Relaxed structures: I-42d AgAlS2(101) on Pm-3m BaSnO3(100)

2 cells of AgAlS2(101) on 4 of BaSnO3(100), with [010] along [011]; the film is strained by +2.2% and −0.8% in the plane and −0.9% along its normal. The learned potential PET-MAD placed the film on the substrate, for up to three pairs of terminations. DFT then relaxed up to 6 Å on each side of the interface, with the rest of the substrate held and the rest of the film rigid, and the same atoms of each slab alone.

The interface (16 Ag, 16 Al, 20 Ba, 60 O, 32 S and 20 Sn atoms), relaxed in r2SCAN+rVV10:
164
Lattice="4.1233 4.1233 0 -8.2465 8.2465 0 0 0 53.76" pbc="T T F"
O 2.059 2.06 7.31
O -2.065 6.183 7.31
O 2.059 6.183 7.31
O -2.065 10.307 7.31
Ba -4.122 4.122 7.434
Ba 0.001 4.122 7.434
Ba -8.245 8.245 7.434
Ba -4.122 8.245 7.434
Sn 2.06 2.059 9.349
Sn -2.063 6.183 9.349
Sn 2.061 6.183 9.349
Sn -2.063 10.306 9.349
O 0 2.06 9.37
O -2.061 4.122 9.371
O 2.062 4.122 9.371
O -4.123 6.183 9.37
O 0 6.183 9.37
O -6.184 8.245 9.371
O -2.061 8.245 9.371
O -4.123 10.306 9.37
O -2.063 2.062 11.42
O 2.061 2.062 11.42
Ba -0.003 4.12 11.449
Ba 4.121 4.12 11.449
O -6.186 6.185 11.42
O -2.063 6.185 11.42
Ba -4.126 8.244 11.449
Ba -0.002 8.244 11.449
Sn -2.062 2.062 13.483
O 0 2.062 13.483
Sn 2.062 2.062 13.483
O -2.062 4.123 13.483
O 2.062 4.123 13.483
Sn -6.185 6.185 13.483
O -4.123 6.185 13.483
Sn -2.062 6.185 13.483
O 0 6.185 13.483
O -6.185 8.246 13.483
O -2.062 8.246 13.483
O -4.123 10.308 13.483
Ba 0 0 15.545
O -2.062 2.062 15.545
O 2.062 2.062 15.545
Ba -4.123 4.123 15.545
Ba 0 4.123 15.545
O -6.185 6.185 15.545
O -2.062 6.185 15.545
Ba -4.123 8.246 15.545
Sn -2.062 2.062 17.606
O 0 2.062 17.606
Sn 2.062 2.062 17.606
O -2.062 4.123 17.606
O 2.062 4.123 17.606
Sn -6.185 6.185 17.606
O -4.123 6.185 17.606
Sn -2.062 6.185 17.606
O 0 6.185 17.606
O -6.185 8.246 17.606
O -2.062 8.246 17.606
O -4.123 10.308 17.606
Ba 0 0 19.668
O -2.062 2.062 19.668
O 2.062 2.062 19.668
Ba -4.123 4.123 19.668
Ba 0 4.123 19.668
O -6.185 6.185 19.668
O -2.062 6.185 19.668
Ba -4.123 8.246 19.668
O 0.004 2.059 21.675
Sn 2.06 2.073 21.723
O 2.07 4.123 21.663
Sn -6.177 6.18 21.731
O -4.127 6.186 21.677
Sn -2.075 6.187 21.726
Sn 2.066 6.177 21.735
O -2.07 8.246 21.658
O -2.092 4.122 21.773
O -0.004 6.158 21.768
O -6.167 8.25 21.775
O -4.124 10.329 21.767
Ba 0.004 0.035 23.747
Ba -4.1 8.255 23.747
O -1.912 1.949 23.801
O 1.955 2.148 23.8
Ba 0.013 4.097 23.756
O -2.154 6.371 23.789
Ba -0.053 8.226 23.753
O -2.001 10.176 23.798
O -2.052 4.043 25.426
O -6.215 8.385 25.541
O -0.093 6.124 25.58
O -3.968 10.296 25.583
O -4.199 6.078 25.71
O 1.948 4.088 25.756
Sn -2.139 5.986 25.802
Sn -5.944 10.37 25.834
Sn 1.876 6.155 25.852
Sn -6.144 6.427 25.863
O -0.372 1.984 26.621
O -2.148 7.858 26.565
S -3.451 3.854 28.064
Al -1.553 8.159 28.181
S -5.901 9.944 28.242
Al 0.114 2.269 28.274
S -2.17 10.401 28.503
S -0.077 4.428 28.802
Al -4.25 10.948 29.425
Al -2.134 4.731 29.593
S -0.436 0.751 29.886
S -2.434 6.963 29.884
Ag -4.908 7.223 30.539
Ag 1.279 5.204 30.768
S -4.626 9.737 31.297
S -2.668 3.549 31.424
Ag 1.102 1.436 31.843
Ag -1.052 7.703 31.9
S -5.439 6.023 32.747
S 0.747 3.844 32.824
Al -1.464 4.085 33.201
Al -3.526 10.27 33.201
S -1.899 6.209 33.811
S -8.084 8.271 33.811
Al 2.162 4.582 34.429
Al -4.022 6.644 34.429
S -2.117 2.672 34.835
S -4.178 8.857 34.835
Ag -0.39 7.126 35.664
Ag -6.574 9.188 35.664
S 1.633 3.424 36.286
S -4.552 5.486 36.286
Ag -0.854 3.476 36.907
Ag -2.915 9.661 36.907
S -1.193 5.869 37.742
S -7.377 7.931 37.742
Al 2.777 3.967 38.147
Al -3.408 6.029 38.147
S -1.781 1.968 38.757
S -3.843 8.153 38.757
Al 0.219 6.526 39.374
Al -5.966 8.587 39.374
S 2.125 2.555 39.781
S -4.06 4.616 39.781
Ag -0.272 2.885 40.61
Ag -2.333 9.07 40.61
S -0.311 5.368 41.232
S -6.496 7.43 41.232
Ag -2.799 5.361 41.879
Ag -4.86 11.545 41.879
S -1.037 1.597 42.679
S -3.099 7.782 42.679
Al 0.871 5.872 43.078
Al -5.314 7.934 43.078
S -3.719 3.861 43.739
S -5.781 10.046 43.739
Al 0.324 2.168 44.434
Al -1.738 8.352 44.434
S 0.06 4.439 44.648
S -6.125 6.501 44.648
Ag -2.268 5.317 45.16
Ag -4.33 11.502 45.16
Ag 1.912 5.094 45.961
Ag -4.273 7.155 45.961
S 0.068 1.269 46.436
S -1.993 7.454 46.436

The strained slab of I-42d AgAlS2(101) alone (16 Ag, 16 Al and 32 S atoms), relaxed in r2SCAN+rVV10:
64
Lattice="4.1233 4.1233 0 -8.2465 8.2465 0 0 0 32" pbc="T T F"
S -3.527 3.985 6.719
S -5.589 10.169 6.719
S 0.007 4.37 7.541
S -6.178 6.432 7.541
Al 0.782 2.322 7.706
Al -1.279 8.507 7.706
Al -2.096 4.677 8.256
Al -4.157 10.862 8.256
S -0.348 0.733 8.739
S -2.41 6.917 8.739
Ag 1.322 5.254 9.523
Ag -4.863 7.316 9.524
S -2.626 3.593 10.184
S -4.687 9.778 10.184
Ag 1.05 1.511 10.721
Ag -1.012 7.696 10.721
S 0.735 3.926 11.634
S -5.449 5.988 11.634
Al -1.478 4.11 12.041
Al -3.54 10.295 12.041
S -1.913 6.234 12.651
S -8.098 8.296 12.651
Al 2.148 4.607 13.269
Al -4.037 6.668 13.269
S -2.131 2.697 13.675
S -4.192 8.882 13.675
Ag -0.404 7.151 14.504
Ag -6.589 9.212 14.504
S 1.619 3.449 15.126
S -4.566 5.511 15.126
Ag -0.868 3.501 15.747
Ag -2.929 9.686 15.747
S -1.207 5.894 16.582
S -7.392 7.956 16.582
Al 2.763 3.992 16.987
Al -3.422 6.053 16.987
S -1.795 1.993 17.597
S -3.857 8.178 17.597
Al 0.205 6.55 18.215
Al -5.98 8.612 18.215
S 2.11 2.579 18.621
S -4.075 4.641 18.621
Ag -0.286 2.909 19.45
Ag -2.348 9.095 19.45
S -0.325 5.393 20.072
S -6.51 7.455 20.072
Ag -2.813 5.385 20.719
Ag -4.875 11.57 20.719
S -1.051 1.622 21.519
S -3.113 7.807 21.519
Al 0.857 5.897 21.918
Al -5.328 7.959 21.918
S -3.734 3.886 22.579
S -5.795 10.071 22.579
Al 0.31 2.192 23.274
Al -1.752 8.377 23.274
S 0.046 4.464 23.488
S -6.139 6.526 23.488
Ag -2.283 5.342 24
Ag -4.344 11.527 24
Ag 1.898 5.119 24.801
Ag -4.287 7.18 24.801
S 0.054 1.294 25.276
S -2.008 7.479 25.276

The interface (16 Ag, 16 Al, 20 Ba, 60 O, 32 S and 20 Sn atoms), relaxed in r2SCAN+rVV10:
164
Lattice="4.1233 4.1233 0 -8.2465 8.2465 0 0 0 53.76" pbc="T T F"
O -0.001 2.059 7.139
O -2.059 4.122 7.138
O 2.064 4.122 7.138
O -4.124 6.182 7.139
O -0.001 6.182 7.139
O -6.182 8.245 7.138
O -2.059 8.245 7.138
O -4.124 10.306 7.139
Sn 2.06 2.06 7.157
Sn -2.063 6.184 7.157
Sn 2.06 6.184 7.157
Sn -2.063 10.307 7.157
Ba -0.002 4.12 9.13
Ba -4.125 8.243 9.13
Ba -0.002 8.243 9.13
Ba -4.125 12.366 9.13
O 2.062 2.061 9.183
O -2.062 6.184 9.183
O 2.062 6.184 9.183
O -2.062 10.307 9.183
O 0.001 2.061 11.239
O -2.059 4.122 11.24
O 2.064 4.122 11.24
O -4.122 6.184 11.239
Sn -2.061 6.183 11.245
O 0.001 6.184 11.239
Sn 2.062 6.183 11.245
O -6.183 8.245 11.24
O -2.059 8.245 11.24
Sn -6.184 10.306 11.245
O -4.123 10.308 11.239
Sn -2.061 10.306 11.245
Ba 0 0 13.3
O -2.062 2.062 13.3
O 2.062 2.062 13.3
Ba -4.123 4.123 13.3
Ba 0 4.123 13.3
O -6.185 6.185 13.3
O -2.062 6.185 13.3
Ba -4.123 8.246 13.3
Sn -2.062 2.062 15.361
O 0 2.062 15.361
Sn 2.062 2.062 15.361
O -2.062 4.123 15.361
O 2.062 4.123 15.361
Sn -6.185 6.185 15.361
O -4.123 6.185 15.361
Sn -2.062 6.185 15.361
O 0 6.185 15.361
O -6.185 8.246 15.361
O -2.062 8.246 15.361
O -4.123 10.308 15.361
Ba 0 0 17.423
O -2.062 2.062 17.423
O 2.062 2.062 17.423
Ba -4.123 4.123 17.423
Ba 0 4.123 17.423
O -6.185 6.185 17.423
O -2.062 6.185 17.423
Ba -4.123 8.246 17.423
Sn -2.062 2.062 19.485
O 0 2.062 19.485
Sn 2.062 2.062 19.485
O -2.062 4.123 19.485
O 2.062 4.123 19.485
Sn -6.185 6.185 19.485
O -4.123 6.185 19.485
Sn -2.062 6.185 19.485
O 0 6.185 19.485
O -6.185 8.246 19.485
O -2.062 8.246 19.485
O -4.123 10.308 19.485
O -2.045 2.051 21.514
Ba -0.001 4.127 21.545
Ba 4.099 4.145 21.542
O -6.149 6.168 21.528
Ba -4.125 8.246 21.529
Ba 0.023 8.223 21.542
O -2.157 6.265 21.58
O -6.137 10.251 21.563
O 0.002 2.055 23.525
O -2.078 4.134 23.497
O 2.059 4.125 23.55
O 0.003 6.193 23.473
Sn -2.069 10.299 23.54
Sn -2.062 2.072 23.582
Sn 2.059 2.06 23.63
Sn -2.064 6.185 23.662
O -6.175 8.183 23.705
O -4.082 10.318 23.654
O -4.189 6.171 23.831
O -2.104 8.297 23.763
O -2.066 2.118 25.592
O 2.037 2.055 25.611
Ba 0.018 4.131 25.559
O -1.865 6.11 25.63
Ba 4.036 4.203 25.661
Ba 0.097 8.09 25.693
Ba -4.19 8.328 25.728
O -2.566 10.285 26.478
S -4.034 6.081 28.11
Al -6.259 6.358 28.132
S 2.033 3.933 28.307
S -6.761 8.515 28.794
S -0.55 6.444 28.932
Al 0.251 4.458 29.418
Al -2.68 6.89 29.63
Al -0.513 0.567 29.695
S -2.893 9.124 29.866
S -0.969 2.79 30.184
Ag -5.305 9.256 30.74
Ag 0.681 7.502 30.884
S -3.169 5.784 31.546
S 3.066 3.542 31.567
Ag -1.615 9.79 31.962
Ag 0.55 3.634 32.056
S 0.246 6.036 32.965
S -5.941 8.112 32.957
Al -1.966 6.222 33.38
Al -8.151 8.284 33.38
S -0.34 2.162 33.99
S -2.401 8.347 33.99
Al -2.463 2.596 34.608
Al -4.525 8.781 34.608
S -2.619 4.81 35.014
S -4.681 10.995 35.014
Ag 1.17 3.078 35.843
Ag -5.015 5.14 35.843
S 1.131 5.562 36.465
S -5.054 7.624 36.465
Ag -1.356 5.613 37.086
Ag -7.541 7.675 37.086
S 0.367 1.822 37.921
S -1.695 8.007 37.921
Al -1.848 1.981 38.326
Al -3.91 8.166 38.326
S -2.283 4.106 38.936
S -4.345 10.29 38.936
Al 1.778 2.478 39.553
Al -4.407 4.54 39.553
S 1.622 4.692 39.96
S -4.562 6.754 39.96
Ag -0.774 5.022 40.789
Ag -6.959 7.084 40.789
S 1.249 1.321 41.411
S -0.813 7.506 41.411
Ag -1.239 1.313 42.058
Ag -3.301 7.498 42.058
S -1.539 3.734 42.858
S -3.601 9.919 42.858
Al -3.755 3.886 43.257
Al -5.816 10.071 43.257
S 1.963 3.937 43.918
S -4.222 5.999 43.918
Al -0.178 4.305 44.613
Al -6.363 6.367 44.613
S -0.442 6.577 44.827
S -6.627 8.638 44.827
Ag -0.709 1.27 45.339
Ag -2.77 7.454 45.339
Ag -2.713 3.108 46.14
Ag -4.775 9.293 46.14
S -0.434 3.407 46.615
S -2.496 9.592 46.615

The interface (16 Ag, 16 Al, 20 Ba, 60 O, 32 S and 20 Sn atoms), relaxed in r2SCAN+rVV10:
164
Lattice="4.1233 4.1233 0 -8.2465 8.2465 0 0 0 53.76" pbc="T T F"
O 2.059 2.06 7.435
O -2.065 6.183 7.435
O 2.059 6.183 7.435
O -2.065 10.307 7.435
Ba -4.122 4.122 7.559
Ba 0.001 4.122 7.559
Ba -8.245 8.245 7.559
Ba -4.122 8.245 7.559
O 0 2.06 9.495
Sn 2.06 2.059 9.473
O -2.061 4.122 9.495
O 2.062 4.122 9.495
O -4.123 6.183 9.495
Sn -2.063 6.183 9.473
O 0 6.183 9.495
Sn 2.061 6.183 9.473
O -6.184 8.245 9.495
O -2.061 8.245 9.495
O -4.123 10.306 9.495
Sn -2.063 10.306 9.473
O -2.063 2.062 11.544
O 2.061 2.062 11.544
O -6.186 6.185 11.544
O -2.063 6.185 11.544
Ba -0.003 4.12 11.573
Ba 4.121 4.12 11.573
Ba -4.126 8.244 11.573
Ba -0.002 8.244 11.573
Sn -2.062 2.062 13.607
O 0 2.062 13.607
Sn 2.062 2.062 13.607
O -2.062 4.123 13.607
O 2.062 4.123 13.607
Sn -6.185 6.185 13.607
O -4.123 6.185 13.607
Sn -2.062 6.185 13.607
O 0 6.185 13.607
O -6.185 8.246 13.607
O -2.062 8.246 13.607
O -4.123 10.308 13.607
Ba 0 0 15.669
O -2.062 2.062 15.669
O 2.062 2.062 15.669
Ba -4.123 4.123 15.669
Ba 0 4.123 15.669
O -6.185 6.185 15.669
O -2.062 6.185 15.669
Ba -4.123 8.246 15.669
Sn -2.062 2.062 17.731
O 0 2.062 17.731
Sn 2.062 2.062 17.731
O -2.062 4.123 17.731
O 2.062 4.123 17.731
Sn -6.185 6.185 17.731
O -4.123 6.185 17.731
Sn -2.062 6.185 17.731
O 0 6.185 17.731
O -6.185 8.246 17.731
O -2.062 8.246 17.731
O -4.123 10.308 17.731
Ba 0 0 19.792
O -2.062 2.062 19.792
O 2.062 2.062 19.792
Ba -4.123 4.123 19.792
Ba 0 4.123 19.792
O -6.185 6.185 19.792
O -2.062 6.185 19.792
Ba -4.123 8.246 19.792
Sn -2.071 2.073 21.826
O -2.041 4.122 21.776
Sn -2.051 6.177 21.842
O -0.001 6.195 21.764
O -6.178 8.25 21.833
O -4.117 10.317 21.814
O 0.003 2.055 21.913
O 2.055 4.127 21.882
Sn -6.186 6.19 21.87
O -4.12 6.18 21.902
O -2.065 8.245 21.907
Sn -6.171 10.305 21.861
Ba 0.029 4.115 23.867
Ba -4.147 4.156 23.881
O -1.913 6.009 23.891
O 1.883 6.304 23.863
Ba -8.2 8.218 23.905
O -6.074 10.287 23.947
Ba -4.14 8.279 23.977
O -2.137 10.377 23.96
O -0.054 2.083 25.634
O -2.027 8.195 25.679
Sn -2.07 2.076 25.849
O 2.191 4.181 25.828
O -4.058 6.213 25.753
Sn -2.054 6.191 25.905
Sn 2.008 2.102 26.014
Sn -6.103 6.15 26.048
O -6.309 8.242 26.066
O -2.087 4.116 26.204
O 0.015 6.173 26.174
O -4.141 10.181 26.216
Ag -0.068 0.118 27.5
Ag 0.168 7.667 28.035
Ag -4.295 9.105 28.267
S 1.11 2.511 28.375
Ag -0.952 3.838 28.42
S -1.603 9.422 28.389
S -2.1 5.869 29.382
S -4.093 11.697 29.797
Al 1.973 3.759 30.028
Al -4.328 5.998 29.959
S 1.425 6.005 30.132
S -4.671 8.161 30.504
Al -0.615 6.428 31.061
Al -6.795 8.613 31.172
S -0.684 8.629 31.598
S 1.152 2.534 31.741
Ag -1.392 2.756 32.181
Ag -3.109 8.993 32.335
S -1.027 5.282 32.981
S -7.211 7.344 32.981
Ag 2.672 3.272 33.602
Ag -3.513 5.333 33.602
S 2.333 5.665 34.437
S -3.852 7.727 34.437
Al 0.118 5.824 34.842
Al -6.067 7.886 34.842
S 1.745 1.764 35.452
S -0.317 7.949 35.452
Al -0.379 2.198 36.069
Al -2.44 8.383 36.069
S -0.535 4.412 36.475
S -2.596 10.597 36.475
Ag -2.931 4.742 37.305
Ag -4.992 10.927 37.305
S -0.909 1.041 37.927
S -2.97 7.226 37.927
Ag 0.728 5.215 38.548
Ag -5.457 7.277 38.548
S 0.389 7.609 39.383
S -5.795 9.671 39.383
Al 0.236 1.583 39.788
Al -1.826 7.768 39.788
S -0.199 3.708 40.398
S -2.261 9.893 40.398
Al -2.323 4.142 41.015
Al -4.384 10.327 41.015
S 3.707 4.294 41.421
S -2.478 6.356 41.421
Ag 1.301 4.619 42.313
Ag -4.884 6.68 42.313
S -2.845 2.994 42.87
S -4.906 9.179 42.87
Ag -1.186 6.973 43.537
Ag -7.371 9.035 43.537
S 0.488 3.225 44.299
S -1.574 9.41 44.299
Al -1.751 3.527 44.794
Al -3.812 9.712 44.794
Al 2.09 4.355 45.317
Al -4.095 6.416 45.317
S -2.056 5.628 45.507
S -4.118 11.812 45.507
S 1.678 6.217 46.325
S -4.507 8.278 46.325

The strained slab of I-42d AgAlS2(101) alone (16 Ag, 16 Al and 32 S atoms), relaxed in r2SCAN+rVV10:
64
Lattice="4.1233 4.1233 0 -8.2465 8.2465 0 0 0 32" pbc="T T F"
S 1.106 3.601 6.731
S -5.079 5.663 6.731
Ag 0.776 1.313 7.151
Ag -1.286 7.498 7.151
Ag -1.052 3.308 7.989
Ag -3.113 9.493 7.989
S -1.892 5.654 8.502
S -3.953 11.839 8.502
Al 2.022 3.846 8.725
Al -4.162 5.908 8.725
S 1.644 5.982 9.425
S -4.541 8.044 9.425
Al -0.466 6.453 10.083
Al -6.651 8.515 10.083
S 1.45 2.483 10.473
S -0.611 8.668 10.473
Ag -0.974 2.787 11.277
Ag -3.036 8.972 11.277
S -0.975 5.277 11.93
S -7.16 7.338 11.93
Ag 2.723 3.266 12.551
Ag -3.461 5.328 12.551
S 2.385 5.66 13.386
S -3.8 7.722 13.386
Al 0.169 5.819 13.792
Al -6.016 7.881 13.792
S -0.266 7.944 14.402
S -6.451 10.005 14.402
Al -0.328 2.193 15.019
Al -2.389 8.378 15.019
S -0.483 4.407 15.425
S -2.545 10.592 15.425
Ag -2.88 4.737 16.254
Ag -4.941 10.922 16.254
S -0.857 1.035 16.876
S -2.919 7.22 16.876
Ag 0.78 5.21 17.497
Ag -5.405 7.272 17.497
S 0.441 7.604 18.332
S -5.744 9.665 18.332
Al 0.287 1.578 18.738
Al -1.774 7.763 18.738
S -0.148 3.702 19.347
S -2.209 9.887 19.347
Al -2.271 4.136 19.965
Al -4.333 10.321 19.965
S 3.758 4.289 20.371
S -2.427 6.35 20.371
Ag 1.353 4.613 21.263
Ag -4.832 6.675 21.263
S -2.793 2.989 21.82
S -4.855 9.174 21.82
Ag -1.134 6.968 22.486
Ag -7.319 9.03 22.486
S 0.539 3.22 23.249
S -1.522 9.405 23.249
Al -1.699 3.522 23.744
Al -3.761 9.706 23.744
Al 2.141 4.349 24.267
Al -4.044 6.411 24.267
S -2.005 5.622 24.457
S -4.066 11.807 24.457
S 1.729 6.211 25.275
S -4.456 8.273 25.275
